Relaxed structures: GaSb/AlAs0.3125Sb0.6875 on AlAs0.3125Sb0.6875(001)

Each layer is strained to the substrate's lattice, and an alloy is one quasirandom cell.

A superlattice of the two layers (Al24As9Ga24Sb39), relaxed in r2SCAN:
96
Lattice="8.498 0 0 0 8.498 0 0 0 36.6088" pbc="T T T"
Ga 0.027 4.261 0.665
Ga 4.225 4.356 0.736
Ga 0.004 8.487 0.716
Ga 4.248 8.401 0.795
Sb 6.391 4.272 2.242
Sb 2.108 4.275 2.289
Sb 2.106 8.475 2.308
Sb 6.394 8.476 2.302
Ga 2.124 2.129 3.824
Ga 6.374 2.14 3.807
Ga 2.096 6.371 3.875
Ga 6.405 6.358 3.852
Sb 4.253 2.13 5.379
Sb 8.494 2.13 5.383
Sb 4.255 6.368 5.386
Sb 8.493 6.367 5.441
Ga 4.251 0.001 6.941
Ga 4.25 4.248 6.948
Ga 8.495 0.014 6.961
Ga 8.497 4.234 6.969
Sb 2.129 0.004 8.512
Sb 6.369 0.004 8.513
Sb 2.129 4.244 8.512
Sb 6.369 4.244 8.513
Ga 2.127 2.128 10.075
Ga 6.371 2.126 10.071
Ga 2.125 6.369 10.07
Ga 6.373 6.372 10.066
Sb 4.252 2.131 11.627
Sb 8.494 2.131 11.629
Sb 4.252 6.366 11.628
Sb 8.494 6.366 11.629
Ga 0.001 0 13.175
Ga 4.248 0.004 13.167
Ga 4.261 4.245 13.198
Ga 8.485 4.248 13.205
Sb 2.13 0.005 14.721
Sb 6.368 0.004 14.722
Sb 2.129 4.243 14.739
Sb 6.368 4.244 14.79
Ga 2.124 2.117 16.294
Ga 6.372 2.088 16.329
Ga 2.142 6.38 16.269
Ga 6.358 6.409 16.308
Sb 0.02 6.41 17.814
Sb 0.017 2.087 17.874
Sb 4.229 2.087 17.879
Sb 4.231 6.406 17.875
Al 0.003 4.278 19.348
Al 4.247 4.247 19.398
Al 0.1 8.465 19.485
Al 4.14 8.495 19.527
Sb 2.102 4.265 20.938
Sb 6.398 4.273 20.942
As 2.098 8.468 20.974
Sb 6.39 8.475 20.99
Al 2.024 2.028 22.378
Al 6.496 2.146 22.498
Al 2.113 6.454 22.465
Al 6.38 6.353 22.582
As 0.051 2.131 23.893
Sb 4.221 2.132 23.874
As 0.037 6.367 23.888
As 4.209 6.36 23.876
Al 0.015 8.493 25.216
Al 0.106 4.259 25.287
Al 4.242 8.39 25.288
Al 4.134 4.349 25.358
As 2.104 4.27 26.791
Sb 6.385 4.266 26.811
Sb 2.11 8.488 26.82
Sb 6.394 8.482 26.804
Al 2.123 2.243 28.254
Al 2.109 6.264 28.276
Al 6.371 2.112 28.377
Al 6.386 6.388 28.403
Sb 0.042 2.123 29.906
Sb 4.203 2.124 29.907
Sb 0.045 6.375 29.909
Sb 4.204 6.374 29.912
Al 4.109 0.002 31.525
Al 4.245 4.247 31.481
Al 0.003 4.262 31.458
Al 0.132 8.483 31.505
Sb 2.109 4.261 33.038
Sb 6.388 4.269 33.033
As 2.105 8.476 33.022
Sb 6.384 8.482 32.955
Al 2.025 2.014 34.456
Al 6.49 2.101 34.53
Al 2.118 6.472 34.532
Al 6.375 6.403 34.605
As 0.028 2.094 35.932
Sb 4.237 2.1 35.935
As 0.016 6.404 35.916
As 4.23 6.409 35.921
